Relaxed surfaces of YRh4Ga3 (P4/mmm)

Miller indices refer to the conventional cell with roughly a = 4.3 Å, c = 6.5 Å. A slab's termination, or an adsorbate's site, needn't be the most stable one. Unless it was free, the lattice is the bulk crystal's, which may come from another functional.

A (112) slab (15 Ga, 20 Rh and 5 Y atoms), relaxed in r2SCAN:
40
Lattice="6.0517 0 0 0 8.9179 0 0 0 24.4214" pbc="T T F"
Y 0 5.041 7.456
Ga 3.026 0.579 7.704
Ga 0 0.464 7.779
Ga 3.026 4.96 7.832
Rh 1.482 2.626 7.866
Rh 4.57 2.626 7.866
Rh 1.604 7.311 7.999
Rh 4.448 7.311 7.999
Ga 0 2.908 9.943
Ga 0 7.275 9.937
Rh 1.523 0.478 9.962
Rh 4.529 0.478 9.962
Y 3.026 2.827 10.032
Rh 1.475 5.149 10.043
Rh 4.576 5.149 10.043
Ga 3.026 7.28 10.053
Rh 1.49 7.243 12.084
Rh 4.562 7.243 12.084
Y 0 0.704 12.211
Ga 3.026 0.704 12.211
Ga 0 5.163 12.211
Ga 3.026 5.163 12.211
Rh 1.49 3.084 12.338
Rh 4.562 3.084 12.338
Ga 3.026 3.047 14.368
Rh 1.475 5.178 14.378
Rh 4.576 5.178 14.378
Y 3.026 7.5 14.39
Rh 1.523 0.931 14.459
Rh 4.529 0.931 14.459
Ga 0 3.052 14.485
Ga 0 7.419 14.478
Rh 1.604 3.015 16.422
Rh 4.448 3.015 16.422
Ga 0 0.945 16.642
Ga 3.026 5.367 16.59
Rh 1.482 7.701 16.556
Rh 4.57 7.701 16.556
Ga 3.026 0.829 16.717
Y 0 5.286 16.966

A (100) slab (9 Ga, 12 Rh and 3 Y atoms), relaxed in r2SCAN with the first 8 atoms held:
24
Lattice="4.2792 0 0 0 6.5502 0 0 0 25.998" pbc="T T F"
Y 0 0 11.929
Rh 2.14 1.808 11.929
Ga 0 3.275 11.929
Rh 2.14 4.742 11.929
Ga 2.14 0 14.069
Rh 0 1.808 14.069
Ga 2.14 3.275 14.069
Rh 0 4.742 14.069
Y 0 0 7.371
Ga 0 3.275 7.469
Rh 2.14 1.855 7.839
Rh 2.14 4.695 7.839
Ga 2.14 0 9.671
Rh 0 1.74 9.765
Rh 0 4.81 9.765
Ga 2.14 3.275 9.873
Y 0 0 16.218
Rh 2.14 1.808 16.174
Rh 2.14 4.743 16.174
Ga 0 3.275 16.275
Rh 0 1.766 18.325
Rh 0 4.784 18.325
Ga 2.14 0 18.353
Ga 2.14 3.275 18.448

A (113) slab (36 Ga, 48 Rh and 12 Y atoms), relaxed in r2SCAN:
96
Lattice="6.0517 0 0 0 22.3882 0 0 0 25.9235" pbc="T T F"
Y 0 0.418 7.662
Ga 3.026 0.666 8.003
Rh 1.528 13.806 8.407
Rh 4.524 13.806 8.407
Rh 1.543 2.587 8.481
Rh 4.509 2.587 8.481
Ga 3.026 4.713 8.511
Ga 0 15.786 8.482
Ga 0 4.654 8.587
Ga 3.026 15.808 8.563
Rh 1.486 17.772 9.013
Rh 4.566 17.772 9.013
Rh 1.498 6.647 9.123
Rh 4.554 6.647 9.123
Y 0 9.002 9.058
Y 3.026 20.072 9.099
Ga 3.026 8.83 9.478
Ga 0 20.029 9.46
Rh 1.485 22.283 9.989
Rh 4.567 22.283 9.989
Rh 1.597 10.994 10.063
Rh 4.455 10.994 10.063
Ga 0 13.025 10.201
Ga 3.026 13.13 10.256
Ga 0 2.021 10.383
Ga 3.026 2.04 10.482
Rh 1.481 15.268 10.697
Rh 4.571 15.268 10.697
Rh 1.517 4.113 10.789
Rh 4.535 4.113 10.789
Ga 3.026 17.594 11.112
Ga 0 6.448 11.225
Y 0 17.549 11.209
Y 3.026 6.362 11.293
Rh 1.48 8.609 11.737
Rh 4.572 8.609 11.737
Rh 1.544 19.841 11.688
Rh 4.507 19.841 11.688
Ga 0 10.671 12.048
Ga 3.026 10.666 12.132
Ga 0 21.853 12.124
Ga 3.026 21.869 12.108
Rh 1.506 12.769 12.343
Rh 4.546 12.769 12.343
Rh 1.488 1.531 12.439
Rh 4.564 1.531 12.439
Ga 0 14.992 12.891
Y 3.026 15.014 12.901
Y 0 3.846 13.022
Ga 3.026 3.867 13.032
Rh 1.538 17.329 13.484
Rh 4.514 17.329 13.484
Rh 1.52 6.09 13.581
Rh 4.532 6.09 13.581
Ga 0 8.194 13.791
Ga 0 19.379 13.816
Ga 3.026 19.395 13.799
Ga 3.026 8.188 13.876
Rh 1.546 10.251 14.187
Rh 4.506 10.251 14.187
Rh 1.481 21.407 14.236
Rh 4.57 21.407 14.236
Y 0 12.498 14.63
Y 3.026 1.311 14.715
Ga 3.026 12.411 14.699
Ga 0 1.266 14.811
Rh 1.509 14.747 15.134
Rh 4.543 14.747 15.134
Rh 1.545 3.592 15.226
Rh 4.506 3.592 15.226
Ga 0 16.82 15.442
Ga 3.026 16.839 15.54
Ga 0 5.729 15.667
Ga 3.026 5.834 15.723
Rh 1.429 7.866 15.86
Rh 4.623 7.866 15.86
Rh 1.541 18.965 15.934
Rh 4.51 18.965 15.934
Ga 0 10.03 16.446
Ga 3.026 21.219 16.463
Rh 1.528 12.213 16.801
Rh 4.524 12.213 16.801
Y 0 21.176 16.824
Rh 1.54 1.088 16.911
Rh 4.512 1.088 16.911
Y 3.026 9.858 16.866
Ga 3.026 14.206 17.337
Ga 0 3.052 17.36
Ga 3.026 3.073 17.441
Ga 0 14.147 17.412
Rh 1.483 16.272 17.443
Rh 4.569 16.272 17.443
Rh 1.498 5.053 17.517
Rh 4.553 5.053 17.517
Ga 0 18.193 17.92
Y 3.026 18.442 18.262

A (223) slab (27 Ga, 36 Rh and 9 Y atoms), relaxed in r2SCAN with the first 26 atoms held:
72
Lattice="6.0517 0 0 3.0259 15.9381 0 0 0 26.4921" pbc="T T F"
Ga 3.026 6.353 11.381
Ga 6.052 6.353 11.381
Rh 1.513 4.285 11.789
Rh 4.539 4.285 11.789
Ga 3.026 1.937 12.002
Y 6.052 1.937 12.002
Rh 4.539 15.528 12.216
Rh 7.565 15.528 12.216
Ga 3.026 13.46 12.624
Ga 6.052 13.46 12.624
Rh 4.539 11.392 13.032
Rh 7.565 11.392 13.032
Y 3.026 9.045 13.246
Ga 6.052 9.045 13.246
Rh 1.513 6.697 13.46
Rh 4.539 6.697 13.46
Ga 3.026 4.629 13.868
Ga 6.052 4.629 13.868
Rh 1.513 2.562 14.276
Rh 4.539 2.562 14.276
Y 3.026 0.214 14.49
Ga 6.052 0.214 14.49
Rh 4.539 13.804 14.703
Rh 7.565 13.804 14.703
Ga 3.026 11.737 15.111
Ga 6.052 11.737 15.111
Ga 6.052 0.794 7.959
Y 3.026 12.64 7.994
Rh 4.671 14.87 8.291
Rh 7.432 14.87 8.291
Ga 6.052 12.542 8.358
Rh 4.513 10.302 8.682
Rh 7.59 10.302 8.682
Ga 6.052 8.26 8.789
Ga 3.026 8.178 8.895
Y 3.026 3.866 9.136
Rh 1.444 6.172 9.396
Rh 4.608 6.172 9.396
Ga 6.052 3.926 9.591
Rh 1.526 1.629 9.772
Rh 4.526 1.629 9.772
Ga 3.026 15.226 10.163
Ga 6.052 15.487 10.206
Rh 4.52 13.132 10.532
Rh 7.584 13.132 10.532
Ga 3.026 10.923 10.713
Y 6.052 10.802 10.8
Rh 4.546 8.475 11.055
Rh 7.557 8.475 11.055
Rh 4.549 9.614 15.431
Rh 7.554 9.614 15.431
Y 6.052 7.265 15.7
Ga 3.026 7.199 15.78
Rh 1.565 4.965 15.953
Rh 4.487 4.965 15.953
Ga 6.052 2.819 16.249
Ga 3.026 2.695 16.442
Rh 1.489 0.602 16.695
Rh 4.563 0.602 16.695
Ga 6.052 14.24 16.922
Rh 4.613 11.927 17.093
Rh 7.49 11.927 17.093
Y 3.026 14.222 17.28
Ga 3.026 9.929 17.592
Ga 6.052 9.845 17.689
Rh 1.537 7.814 17.812
Rh 4.515 7.814 17.812
Rh 1.431 3.32 18.216
Rh 4.621 3.32 18.216
Ga 6.052 5.518 18.163
Y 3.026 5.548 18.547
Ga 6.052 1.317 18.599

A (212) slab (21 Ga, 28 Rh and 7 Y atoms), relaxed in r2SCAN with the first 24 atoms held:
56
Lattice="7.8241 0 0 -2.3404 9.278 0 0 0 26.2121" pbc="T T F"
Ga 7.055 0.793 11.041
Rh 0.459 3.076 10.955
Ga 1.973 5.432 11.041
Rh 3.487 7.787 11.127
Rh -0.711 5.742 11.781
Ga 5.885 3.458 11.867
Y 0.803 8.097 11.867
Rh 4.657 1.175 11.953
Rh -1.881 8.407 12.607
Ga 1.973 1.485 12.693
Ga 4.715 6.124 12.693
Rh 3.487 3.84 12.779
Rh 7.113 1.794 13.433
Y 0.803 4.15 13.519
Ga 3.545 8.789 13.519
Rh 2.317 6.505 13.605
Ga 4.715 2.176 14.345
Rh 5.943 4.46 14.259
Ga -0.367 6.815 14.345
Rh 1.146 9.171 14.431
Rh 4.773 7.125 15.085
Y 0.803 0.203 15.171
Ga 3.545 4.842 15.171
Rh 2.317 2.558 15.257
Rh 2.987 1.533 7.934
Ga 4.458 4.042 7.941
Ga -0.706 8.622 7.902
Rh 5.947 6.346 8.049
Y 3.252 6.842 8.243
Ga 0.596 2.145 8.457
Rh 1.892 4.413 8.653
Rh 4.742 9.221 8.756
Ga -0.558 4.728 9.281
Rh 0.684 7.059 9.337
Ga 4.563 0.197 9.384
Rh 5.94 2.513 9.393
Ga 5.912 7.436 10.222
Rh 1.672 0.437 10.251
Y 3.205 2.758 10.263
Rh 4.631 5.176 10.306
Rh 5.923 0.572 15.928
Ga 2.283 7.492 15.897
Ga -0.474 2.838 16.004
Rh 1.013 5.22 15.975
Rh 4.758 3.105 16.687
Rh -0.178 7.83 16.876
Ga 3.355 0.854 17.034
Y 6.191 5.491 17.127
Rh 3.48 5.891 17.434
Rh 0.853 1.212 17.599
Ga 4.958 8.223 17.622
Ga 2.541 3.545 17.665
Rh 2.433 8.406 18.119
Rh 0.212 3.83 18.24
Ga 1.14 6.21 18.399
Y 6.05 1.578 18.579

A (223) slab (27 Ga, 36 Rh and 9 Y atoms), relaxed in r2SCAN with the first 24 atoms held:
72
Lattice="6.0517 0 0 3.0259 15.9381 0 0 0 26.0841" pbc="T T F"
Rh 1.513 6.008 11.381
Rh 4.539 6.008 11.381
Y 3.026 3.661 11.594
Ga 6.052 3.661 11.594
Rh 1.513 1.313 11.808
Rh 4.539 1.313 11.808
Ga 3.026 15.183 12.216
Ga 6.052 15.183 12.216
Rh 4.539 13.116 12.624
Rh 7.565 13.116 12.624
Ga 3.026 10.768 12.838
Y 6.052 10.768 12.838
Rh 4.539 8.42 13.052
Rh 7.565 8.42 13.052
Ga 3.026 6.353 13.46
Ga 6.052 6.353 13.46
Rh 1.513 4.285 13.868
Rh 4.539 4.285 13.868
Ga 3.026 1.937 14.082
Y 6.052 1.937 14.082
Rh 4.539 15.528 14.295
Rh 7.565 15.528 14.295
Ga 3.026 13.46 14.703
Ga 6.052 13.46 14.703
Y 6.052 14.31 7.58
Rh 1.381 0.489 7.863
Rh 4.671 0.489 7.863
Ga 3.026 14.226 7.918
Rh 4.572 11.986 8.278
Rh 7.531 11.986 8.278
Ga 3.026 9.965 8.408
Ga 6.052 9.857 8.493
Y 6.052 5.572 8.822
Rh 1.603 7.874 9.02
Rh 4.449 7.874 9.02
Ga 3.026 5.57 9.172
Rh 1.499 3.31 9.462
Rh 4.552 3.31 9.462
Ga 3.026 1.207 9.581
Ga 6.052 1.208 9.773
Rh 4.576 14.881 10.131
Rh 7.528 14.881 10.131
Ga 6.052 12.648 10.31
Y 3.026 12.558 10.386
Rh 4.534 10.219 10.651
Rh 7.569 10.219 10.651
Ga 3.026 8.142 11.044
Ga 6.052 8.096 10.952
Rh 4.53 11.345 15.027
Rh 7.573 11.345 15.027
Y 3.026 9.016 15.29
Ga 6.052 8.943 15.382
Rh 1.478 6.712 15.562
Rh 4.574 6.712 15.562
Ga 3.026 4.546 15.843
Ga 6.052 4.608 15.909
Rh 1.512 2.326 16.377
Rh 4.539 2.326 16.377
Ga 3.026 15.866 16.504
Rh 4.468 13.644 16.691
Rh 7.636 13.644 16.691
Y 6.052 15.921 16.875
Ga 6.052 11.655 17.201
Ga 3.026 11.591 17.311
Rh 4.551 9.555 17.415
Rh 7.553 9.555 17.415
Rh 1.59 5.012 17.836
Rh 4.462 5.012 17.836
Ga 3.026 7.285 17.774
Y 6.052 7.321 18.14
Ga 6.052 3.159 18.24
Ga 3.026 3.052 18.281

A (201) slab (36 Ga, 48 Rh and 12 Y atoms), relaxed in r2SCAN:
96
Lattice="8.5584 0 0 0 13.7816 0 0 0 27.5031" pbc="T T F"
Y 8.553 0.312 7.602
Ga 2.125 8.013 7.638
Rh 4.138 9.148 8.327
Rh 0.114 9.164 8.326
Rh 2.117 1.813 8.53
Rh 6.439 1.805 8.545
Ga 0.015 3.232 8.523
Ga 2.111 10.708 8.486
Ga 4.265 3.177 8.612
Ga 6.414 10.258 8.626
Rh 8.446 11.828 9.139
Y 4.344 6.326 9.209
Y 8.494 6.328 9.217
Rh 4.338 11.806 9.232
Rh 6.427 4.428 9.343
Rh 2.138 4.508 9.298
Ga 2.213 13.322 9.612
Ga 6.366 13.345 9.7
Rh 2.141 7.939 10.194
Rh 6.417 8.043 10.166
Rh 0.016 1.059 10.317
Rh 4.269 1.057 10.276
Ga 0.001 9.392 10.689
Ga 4.293 9.448 10.676
Ga 2.145 2.522 10.885
Ga 6.419 2.473 10.906
Rh 2.138 10.739 11.128
Rh 0.006 3.955 11.196
Rh 4.281 3.978 11.194
Rh 6.437 10.824 11.208
Ga 2.149 5.679 11.551
Ga 6.413 5.687 11.563
Y 0.039 12.494 11.764
Y 4.253 12.501 11.787
Rh 4.286 7.196 12.066
Rh 8.555 7.18 12.085
Rh 2.132 0.44 12.413
Rh 6.436 0.403 12.393
Ga 2.144 8.654 12.643
Ga 6.422 8.656 12.626
Ga 4.282 1.839 12.766
Ga 0.004 1.855 12.82
Rh 0.013 9.995 13.126
Rh 4.278 10.005 13.132
Rh 2.146 3.188 13.358
Rh 6.417 3.17 13.352
Y 0.003 4.893 13.747
Ga 6.424 11.796 13.734
Y 4.282 4.903 13.756
Ga 2.145 11.781 13.769
Rh 6.426 6.608 14.145
Rh 2.138 6.625 14.151
Rh 4.292 13.582 14.377
Rh 8.557 13.572 14.371
Ga 4.283 7.941 14.683
Ga 0.002 7.956 14.737
Ga 2.143 1.139 14.878
Ga 6.423 1.141 14.86
Rh 2.157 9.392 15.111
Rh 6.411 9.355 15.09
Rh 0.007 2.6 15.438
Rh 4.276 2.615 15.418
Y 4.319 11.083 15.739
Y 8.532 11.077 15.717
Ga 2.134 4.109 15.94
Ga 6.429 4.116 15.952
Rh 0.002 5.818 16.309
Rh 4.285 5.841 16.308
Rh 2.158 12.753 16.295
Rh 6.417 12.838 16.375
Ga 2.14 7.322 16.598
Ga 6.424 7.273 16.618
Ga 0.013 0.348 16.827
Ga 4.281 0.404 16.814
Rh 4.295 8.737 17.187
Rh 8.548 8.738 17.227
Rh 2.138 1.752 17.337
Rh 6.42 1.856 17.31
Ga 2.087 10.232 17.803
Ga 6.492 10.255 17.891
Rh 6.418 5.288 18.205
Rh 2.148 5.368 18.16
Y 0.065 3.469 18.294
Y 4.215 3.468 18.286
Rh 0.059 11.771 18.271
Rh 4.167 11.749 18.364
Ga 8.544 6.618 18.891
Ga 2.134 13.319 18.877
Ga 4.295 6.563 18.98
Rh 2.16 7.991 18.958
Rh 6.396 7.983 18.973
Ga 6.39 12.869 19.017
Rh 4.393 0.631 19.178
Rh 8.417 0.648 19.176
Ga 6.405 1.783 19.865
Y 4.274 9.483 19.902

A (214) slab (27 Ga, 36 Rh and 9 Y atoms), relaxed in r2SCAN with the first 26 atoms held:
72
Lattice="9.5686 0 0 3.8274 10.0748 0 0 0 26.1349" pbc="T T F"
Rh 7.655 6.822 11.02
Rh 8.612 2.733 11.383
Y 7.655 0.104 11.512
Ga 9.569 5.141 11.512
Rh 10.525 7.549 11.642
Rh 1.914 3.46 12.005
Ga 0.957 0.831 12.134
Ga 2.871 5.868 12.134
Rh 3.827 8.276 12.264
Rh 4.784 4.187 12.627
Y 3.827 1.558 12.756
Ga 5.741 6.595 12.756
Rh 6.698 9.003 12.886
Rh 7.655 4.914 13.249
Ga 6.698 2.285 13.378
Ga 8.612 7.322 13.378
Rh 9.569 9.73 13.508
Rh 10.525 5.641 13.871
Y 9.569 3.012 14.001
Ga 11.482 8.049 14.001
Rh 8.612 0.382 14.13
Rh 3.827 6.368 14.493
Ga 2.871 3.739 14.623
Ga 4.784 8.776 14.623
Rh 1.914 1.109 14.752
Rh 6.698 7.095 15.115
Y 3.794 5.575 7.693
Ga 1.926 0.478 7.874
Rh 4.847 8.147 7.993
Rh 2.918 2.891 8.12
Ga 4.845 1.377 8.402
Ga 6.655 6.387 8.459
Rh 7.69 9.055 8.524
Rh 5.756 3.86 8.681
Y 9.606 7.109 8.779
Ga 7.628 2.131 8.946
Rh 10.487 9.816 9.078
Rh 8.441 4.615 9.248
Rh 9.552 0.594 9.512
Ga 10.428 3.002 9.516
Ga 12.42 7.987 9.57
Rh 11.487 5.352 9.772
Rh 2.809 1.203 10.28
Ga 3.815 3.638 10.287
Y 5.713 8.683 10.344
Rh 4.703 6.074 10.357
Rh 5.726 1.964 10.843
Ga 6.66 4.394 10.95
Ga 8.646 9.333 10.883
Y 5.701 4.493 15.199
Rh 4.789 1.868 15.266
Ga 7.648 9.507 15.251
Ga 6.717 0.199 15.775
Rh 7.643 2.625 15.847
Ga 8.556 5.367 15.774
Rh 9.531 7.804 15.766
Rh 12.493 8.557 16.384
Ga 9.606 0.901 16.584
Rh 10.59 3.243 16.614
Y 11.568 5.914 16.639
Rh 5.715 9.277 16.874
Rh 3.864 3.941 17.098
Ga 4.821 6.784 17.055
Ga 2.852 1.612 17.195
Rh 4.827 0.081 17.454
Rh 6.623 4.929 17.601
Ga 5.749 2.503 17.807
Rh 7.583 0.838 17.982
Ga 8.565 3.391 18.087
Rh 9.39 5.84 18.065
Y 7.504 7.648 18.08
Ga 10.528 8.487 18.054

A (111) slab (12 Ga, 16 Rh and 4 Y atoms), relaxed in r2SCAN with the first 14 atoms held:
32
Lattice="6.0517 0 0 3.0259 7.2153 0 0 0 26.2877" pbc="T T F"
Rh 4.539 5.684 11.155
Rh 7.565 5.684 11.155
Ga 3.026 3.409 11.77
Y 6.052 3.409 11.77
Rh 1.513 1.133 12.386
Rh 4.539 1.133 12.386
Ga 3.026 6.382 13.144
Ga 6.052 6.382 13.144
Rh 4.539 4.415 13.902
Rh 7.565 4.415 13.902
Y 3.026 2.14 14.517
Ga 6.052 2.14 14.517
Rh 4.539 7.079 15.133
Rh 7.565 7.079 15.133
Ga 6.052 1.647 7.972
Rh 4.673 7.107 8.616
Rh 7.43 7.107 8.616
Y 3.026 4.858 8.668
Ga 6.052 4.909 9.127
Rh 1.53 2.727 9.63
Rh 4.522 2.727 9.63
Ga 6.052 0.468 10.418
Ga 3.026 0.751 10.429
Ga 6.052 4.99 15.799
Ga 3.026 4.944 15.982
Rh 1.498 2.917 16.622
Rh 4.554 2.917 16.622
Ga 3.026 0.701 17.218
Y 6.052 0.756 17.566
Rh 4.627 5.765 17.659
Rh 7.476 5.765 17.659
Ga 6.052 3.886 18.41

A (312) slab (27 Ga, 36 Rh and 9 Y atoms), relaxed in r2SCAN:
72
Lattice="8.9179 0 0 0.7044 10.7543 0 0 0 25.4354" pbc="T T F"
Y 2.516 10.416 7.507
Ga 2.306 5.151 7.768
Rh 6.29 2.335 7.947
Ga 6.64 5.277 7.877
Rh 6.779 7.944 7.892
Ga 7.065 10.562 7.855
Rh 2.461 2.56 7.954
Rh 2.362 7.643 8.06
Y 8.831 3.241 8.55
Ga 9.078 8.61 8.706
Rh 4.135 0.503 8.848
Rh 9.03 6.013 8.943
Ga 4.588 8.624 8.9
Rh 8.568 0.458 9.021
Ga 4.435 3.424 9.014
Rh 4.449 5.961 9.017
Ga 1.929 1.467 10.14
Ga 6.468 1.525 10.212
Rh 2.229 4.298 10.196
Rh 2.449 9.567 10.203
Rh 6.603 4.137 10.277
Ga 2.307 6.861 10.329
Y 6.792 6.945 10.297
Rh 7.171 9.69 10.271
Rh 8.665 2.345 11.411
Rh 4.425 2.524 11.441
Ga 8.872 5.006 11.356
Ga 4.422 5.084 11.449
Rh 9.223 7.913 11.396
Ga 9.282 10.475 11.441
Y 4.802 10.479 11.477
Rh 4.452 7.682 11.568
Rh 6.513 0.728 12.629
Rh 1.748 0.51 12.717
Y 2.053 3.271 12.718
Ga 6.512 3.271 12.718
Rh 2.359 6.032 12.718
Ga 2.406 8.648 12.718
Ga 6.865 8.648 12.718
Rh 6.511 5.813 12.806
Rh 9.277 9.614 13.867
Ga 8.603 1.458 13.987
Rh 8.6 4.018 13.994
Rh 4.36 4.197 14.024
Ga 4.447 6.821 13.995
Y 8.927 6.817 13.958
Rh 4.506 9.383 14.04
Ga 4.152 1.536 14.079
Ga 2.504 10.435 15.106
Y 6.937 10.351 15.138
Rh 1.878 2.244 15.24
Rh 6.422 2.405 15.158
Ga 6.556 5.017 15.224
Rh 6.558 7.607 15.165
Rh 2.362 7.729 15.233
Ga 2.178 5.075 15.295
Rh 8.575 0.58 16.418
Ga 8.59 3.118 16.422
Rh 4.457 6.084 16.415
Rh 3.995 0.529 16.493
Ga 9.141 8.673 16.535
Rh 8.889 6.038 16.587
Ga 4.651 8.687 16.729
Y 4.194 3.301 16.885
Rh 2.449 9.653 17.375
Rh 1.646 3.982 17.482
Rh 6.735 4.207 17.489
Rh 6.95 9.352 17.543
Ga 6.385 1.265 17.558
Ga 6.664 6.734 17.58
Ga 1.801 1.391 17.668
Y 2.295 6.881 17.929

A (114) slab (24 Ga, 32 Rh and 8 Y atoms), relaxed in r2SCAN:
64
Lattice="6.0517 0 0 0 13.7622 0 0 0 26.5216" pbc="T T F"
Rh 1.518 13.545 7.927
Rh 4.534 13.545 7.927
Ga 0 1.742 8.229
Y 0 8.655 8.166
Ga 3.026 1.744 8.306
Ga 3.026 8.872 8.512
Rh 1.478 3.63 9.01
Rh 4.573 3.63 9.01
Rh 1.526 10.713 9.181
Rh 4.525 10.713 9.181
Y 3.026 5.887 9.33
Ga 0 5.797 9.71
Ga 0 12.726 9.704
Ga 3.026 12.741 9.712
Rh 1.495 1 10.397
Rh 4.557 1 10.397
Rh 1.483 7.965 10.464
Rh 4.569 7.965 10.464
Ga 3.026 3.248 11.086
Ga 0 10.035 11.07
Ga 3.026 10.037 11.148
Y 0 3.168 11.194
Rh 1.521 12.074 11.733
Rh 4.531 12.074 11.733
Rh 1.545 5.37 11.909
Rh 4.506 5.37 11.909
Ga 3.026 7.326 12.534
Ga 0 0.461 12.552
Y 3.026 0.507 12.571
Ga 0 7.317 12.554
Rh 1.499 9.325 13.065
Rh 4.553 9.325 13.065
Rh 1.527 2.689 13.457
Rh 4.525 2.689 13.457
Ga 0 4.687 13.987
Ga 3.026 4.697 13.967
Y 0 11.507 13.95
Ga 3.026 11.553 13.969
Rh 1.48 6.644 14.613
Rh 4.571 6.644 14.613
Rh 1.505 13.702 14.789
Rh 4.547 13.702 14.789
Y 3.026 8.846 15.327
Ga 0 1.977 15.373
Ga 0 8.766 15.435
Ga 3.026 1.979 15.452
Rh 1.543 4.049 16.058
Rh 4.509 4.049 16.058
Rh 1.531 11.014 16.124
Rh 4.521 11.014 16.124
Ga 3.026 6.217 16.812
Ga 0 13.035 16.81
Ga 3.026 13.05 16.817
Y 0 6.127 17.191
Rh 1.499 1.301 17.341
Rh 4.552 1.301 17.341
Rh 1.548 8.384 17.512
Rh 4.504 8.384 17.512
Ga 0 3.142 18.009
Ga 0 10.27 18.216
Ga 3.026 10.272 18.292
Y 3.026 3.359 18.355
Rh 1.508 12.231 18.594
Rh 4.544 12.231 18.594

A (113) slab (18 Ga, 24 Rh and 6 Y atoms), relaxed in r2SCAN with the first 20 atoms held:
48
Lattice="6.0517 0 0 3.0259 11.1941 0 0 0 25.3426" pbc="T T F"
Ga 3.026 3.833 10.61
Y 6.052 3.833 10.61
Rh 4.539 6.118 11.191
Rh 7.565 6.118 11.191
Ga 3.026 8.203 11.496
Ga 6.052 8.203 11.496
Rh 4.539 10.288 11.8
Rh 7.565 10.288 11.8
Y 3.026 1.379 12.381
Ga 6.052 1.379 12.381
Rh 1.513 3.664 12.962
Rh 4.539 3.664 12.962
Ga 3.026 5.749 13.266
Ga 6.052 5.749 13.266
Rh 4.539 7.835 13.571
Rh 7.565 7.835 13.571
Y 3.026 10.119 14.151
Ga 6.052 10.119 14.151
Rh 1.513 1.21 14.732
Rh 4.539 1.21 14.732
Rh 1.509 0.14 7.864
Rh 4.543 0.14 7.864
Ga 6.052 2.157 7.927
Ga 3.026 2.117 8.013
Rh 1.531 4.116 8.482
Rh 4.52 4.116 8.482
Y 3.026 6.474 8.558
Ga 6.052 6.36 8.899
Rh 4.606 8.515 9.481
Rh 7.497 8.515 9.481
Ga 3.026 10.555 9.675
Ga 6.052 10.641 9.702
Rh 1.487 1.577 10.16
Rh 4.564 1.577 10.16
Ga 3.026 3.289 15.033
Ga 6.052 3.267 14.964
Rh 1.541 5.42 15.375
Rh 4.511 5.42 15.375
Ga 3.026 7.674 15.859
Y 6.052 7.665 16.162
Rh 4.518 9.944 16.349
Rh 7.585 9.944 16.349
Ga 3.026 0.716 16.882
Ga 6.052 0.705 16.956
Rh 1.498 2.806 16.989
Rh 4.554 2.806 16.989
Ga 6.052 4.723 17.399
Y 3.026 5.001 17.731

A (301) slab (24 Ga, 32 Rh and 8 Y atoms), relaxed in r2SCAN with the first 26 atoms held:
64
Lattice="4.2792 0 0 0 20.1111 0 0 0 27.7711" pbc="T T F"
Rh 0 0.401 11.831
Rh 2.14 10.123 11.759
Ga 2.14 1.834 12.143
Y 0 11.89 12.143
Rh 0 3.268 12.456
Rh 2.14 13.656 12.528
Ga 2.14 5.034 12.84
Ga 0 15.09 12.84
Rh 0 6.801 13.225
Rh 2.14 16.523 13.152
Ga 2.14 8.235 13.537
Y 0 18.29 13.537
Rh 0 9.668 13.849
Rh 2.14 20.057 13.922
Ga 0 1.379 14.234
Ga 2.14 11.435 14.234
Rh 2.14 2.813 14.546
Rh 0 13.201 14.619
Y 0 4.579 14.931
Ga 2.14 14.635 14.931
Rh 0 16.068 15.243
Rh 2.14 6.346 15.316
Ga 0 7.779 15.628
Ga 2.14 17.835 15.628
Rh 2.14 9.213 15.94
Rh 0 19.601 16.012
Rh 0 1.589 7.919
Ga 2.14 2.851 7.993
Rh 0 4.511 8.347
Ga 2.14 6.083 8.647
Rh 0 7.746 9.064
Y 0 19.184 9.219
Ga 2.14 9.219 9.259
Rh 0 10.668 9.693
Rh 2.14 0.783 9.838
Ga 0 2.381 10.115
Ga 2.14 12.453 10.055
Rh 2.14 3.766 10.418
Rh 0 14.059 10.438
Ga 2.14 15.619 10.571
Y 0 5.552 10.765
Rh 0 16.963 11.031
Rh 2.14 7.282 11.177
Ga 0 8.741 11.392
Ga 2.14 18.759 11.418
Ga 2.14 0.921 16.233
Y 0 11.056 16.578
Rh 2.14 12.843 16.586
Rh 0 2.385 16.68
Ga 2.14 3.899 17.092
Ga 0 14.169 17.231
Rh 2.14 15.657 17.157
Rh 0 5.566 17.419
Ga 2.14 7.08 17.634
Rh 2.14 19.164 17.883
Rh 0 8.528 18.017
Y 0 17.319 17.964
Rh 2.14 1.758 18.547
Ga 2.14 9.818 18.499
Ga 0 0.314 18.609
Rh 2.14 5.148 19.29
Y 0 3.339 19.474
Ga 0 6.554 19.914
Rh 2.14 7.837 19.909

A (201) slab (18 Ga, 24 Rh and 6 Y atoms), relaxed in r2SCAN with the first 18 atoms held:
48
Lattice="4.2792 0 0 0 13.7816 0 0 0 28.4142" pbc="T T F"
Ga 0 1.785 12.173
Ga 2.14 8.675 12.173
Rh 2.14 3.179 12.629
Rh 0 10.07 12.629
Y 0 4.898 13.19
Ga 2.14 11.789 13.19
Rh 2.14 6.616 13.752
Rh 0 13.507 13.752
Ga 2.14 1.12 14.207
Ga 0 8.011 14.207
Rh 0 2.515 14.663
Rh 2.14 9.406 14.663
Ga 2.14 4.233 15.224
Y 0 11.124 15.224
Rh 0 5.952 15.785
Rh 2.14 12.843 15.785
Ga 0 0.456 16.241
Ga 2.14 7.347 16.241
Rh 2.14 2.11 7.912
Ga 0 3.391 8.028
Rh 2.14 4.725 8.789
Y 0 6.536 8.769
Ga 2.14 0 9.125
Rh 0 1.258 9.727
Rh 2.14 8.028 9.821
Ga 0 9.471 9.908
Ga 2.14 2.652 10.251
Rh 0 4.144 10.617
Rh 2.14 10.673 10.719
Y 0 12.422 10.912
Ga 2.14 5.774 11.096
Rh 2.14 0.372 11.747
Rh 0 7.25 11.652
Rh 2.14 1.829 16.651
Rh 0 8.827 16.785
Y 0 3.502 17.248
Ga 2.14 10.426 17.313
Rh 2.14 5.25 17.753
Rh 0 12.09 17.844
Ga 0 6.598 18.207
Ga 2.14 13.406 18.461
Rh 0 1.103 18.686
Rh 2.14 8.129 18.671
Ga 2.14 2.672 19.276
Y 0 9.756 19.498
Rh 0 4.277 19.743
Ga 2.14 5.858 20.265
Rh 0 7.116 20.489
